Relaxed surfaces of MgSnPt (F-43m)

Miller indices refer to the conventional cell with roughly a = 6.2 Å. A slab's termination, or an adsorbate's site, needn't be the most stable one. Unless it was free, the lattice is the bulk crystal's, which may come from another functional.

A (111) slab (2 Mg, 2 Pt and 2 Sn atoms), relaxed in RPBE with the first 3 atoms held:
6
Lattice="4.5323 0 0 -2.2661 3.925 0 0 0 19.8709" pbc="T T F"
Mg 0 2.617 6.114
Pt 2.266 1.308 6.835
Sn 0 0 7.76
Mg 2.266 1.308 9.569
Pt 0 0 10.5
Sn 0 2.617 11.402

A (111) slab (2 Mg, 2 Pt and 2 Sn atoms), relaxed in RPBE with the first 3 atoms held:
6
Lattice="4.5323 0 0 -2.2661 3.925 0 0 0 19.8709" pbc="T T F"
Sn 0 2.617 5.937
Pt 0 0 6.835
Mg 2.266 1.308 7.76
Sn 0 0 9.603
Pt 2.266 1.308 10.453
Mg 0 2.617 11.208

A (111) slab with H added as an adsorbate (1 H, 6 Mg, 6 Pt and 6 Sn atoms), relaxed in RPBE with the first 9 atoms held:
19
Lattice="0 7.8501 0 -6.7984 3.925 0 0 0 19.8709" pbc="T T F"
Sn -4.532 2.617 5.937
Sn 0 2.617 5.937
Sn -2.266 6.542 5.937
Pt 0 0 6.835
Pt -2.266 3.925 6.835
Pt -4.532 7.85 6.835
Mg -2.266 1.308 7.76
Mg -4.532 5.233 7.76
Mg 0 5.233 7.76
Sn -2.246 3.953 9.582
Sn 0 7.794 9.599
Sn -4.552 7.878 9.582
Pt -2.254 1.315 10.43
Pt -4.544 5.24 10.43
Pt 0 5.264 10.723
Mg -4.499 2.635 11.281
Mg 0 2.613 11.264
Mg -2.299 6.56 11.281
H 0 4.54 12.232

A (111) slab with H added as an adsorbate (1 H, 6 Mg, 6 Pt and 6 Sn atoms), relaxed in RPBE with the first 9 atoms held:
19
Lattice="0 7.8501 0 -6.7984 3.925 0 0 0 19.8709" pbc="T T F"
Mg -4.532 2.617 6.114
Mg 0 2.617 6.114
Mg -2.266 6.542 6.114
Pt -2.266 1.308 6.835
Pt -4.532 5.233 6.835
Pt 0 5.233 6.835
Sn 0 0 7.76
Sn -2.266 3.925 7.76
Sn -4.532 7.85 7.76
Mg -4.532 5.277 9.57
Mg -6.761 9.137 9.57
Mg -2.303 9.137 9.57
Pt 0 0 10.491
Pt -2.266 3.925 10.491
Pt -4.532 7.85 10.649
Sn -0.092 2.564 11.49
Sn -4.532 2.723 11.49
Sn -2.174 6.489 11.49
H -4.532 7.85 12.257

A (111) slab with OH added as an adsorbate (1 H, 6 Mg, 1 O, 6 Pt and 6 Sn atoms), relaxed in RPBE with the first 9 atoms held:
20
Lattice="0 7.8501 0 -6.7984 3.925 0 0 0 19.8709" pbc="T T F"
Sn -4.532 2.617 5.937
Sn 0 2.617 5.937
Sn -2.266 6.542 5.937
Pt 0 0 6.835
Pt -2.266 3.925 6.835
Pt -4.532 7.85 6.835
Mg -2.266 1.308 7.76
Mg -4.532 5.233 7.76
Mg 0 5.233 7.76
Sn -0.009 7.848 9.501
Sn -2.215 3.99 9.66
Sn -4.587 7.814 9.657
Pt -4.566 5.204 10.395
Pt -2.304 9.155 10.381
Pt -0.019 5.262 10.628
Mg -4.539 10.449 11.24
Mg -0.064 2.516 11.592
Mg -1.037 7.351 12.168
O -0.373 1.158 13.093
H -6.796 5.141 13.985

A (111) slab with OH added as an adsorbate (1 H, 6 Mg, 1 O, 6 Pt and 6 Sn atoms), relaxed in RPBE with the first 9 atoms held:
20
Lattice="0 7.8501 0 -6.7984 3.925 0 0 0 19.8709" pbc="T T F"
Sn -4.532 2.617 5.937
Sn 0 2.617 5.937
Sn -2.266 6.542 5.937
Pt 0 0 6.835
Pt -2.266 3.925 6.835
Pt -4.532 7.85 6.835
Mg -2.266 1.308 7.76
Mg -4.532 5.233 7.76
Mg 0 5.233 7.76
Sn -2.266 3.978 9.609
Sn -4.489 7.826 9.609
Sn -0.039 7.829 9.609
Pt -2.269 1.343 10.418
Pt -4.545 5.227 10.442
Pt -6.773 9.141 10.42
Mg -4.539 2.622 11.267
Mg -6.798 6.536 11.267
Mg -2.262 6.546 11.66
O -1.931 6.781 13.474
H -2.424 6.535 14.265

A (111) slab with OH added as an adsorbate (1 H, 6 Mg, 1 O, 6 Pt and 6 Sn atoms), relaxed in RPBE with the first 9 atoms held:
20
Lattice="0 7.8501 0 -6.7984 3.925 0 0 0 19.8709" pbc="T T F"
Sn -4.532 2.617 5.937
Sn 0 2.617 5.937
Sn -2.266 6.542 5.937
Pt 0 0 6.835
Pt -2.266 3.925 6.835
Pt -4.532 7.85 6.835
Mg -2.266 1.308 7.76
Mg -4.532 5.233 7.76
Mg 0 5.233 7.76
Sn 0 0.047 9.61
Sn -2.226 3.902 9.61
Sn -4.573 7.827 9.61
Pt -4.512 5.222 10.427
Pt 0 5.256 10.427
Pt -2.286 9.147 10.427
Mg -4.532 2.617 11.262
Mg -2.266 6.542 11.262
Mg 0 2.617 11.666
O 0 2.617 13.483
H 0 2.617 14.44

A (111) slab (6 Mg, 6 Pt and 6 Sn atoms), relaxed in RPBE with the first 9 atoms held:
18
Lattice="0 7.8501 0 -6.7984 3.925 0 0 0 19.8709" pbc="T T F"
Sn -4.532 2.617 5.937
Sn 0 2.617 5.937
Sn -2.266 6.542 5.937
Pt 0 0 6.835
Pt -2.266 3.925 6.835
Pt -4.532 7.85 6.835
Mg -2.266 1.308 7.76
Mg -4.532 5.233 7.76
Mg 0 5.233 7.76
Sn -6.786 3.933 9.606
Sn -2.253 3.935 9.604
Sn -4.518 7.858 9.604
Pt -2.251 1.318 10.47
Pt -4.516 5.244 10.471
Pt -6.783 9.168 10.47
Mg -4.517 2.627 11.269
Mg -6.783 6.551 11.27
Mg -2.249 6.553 11.278
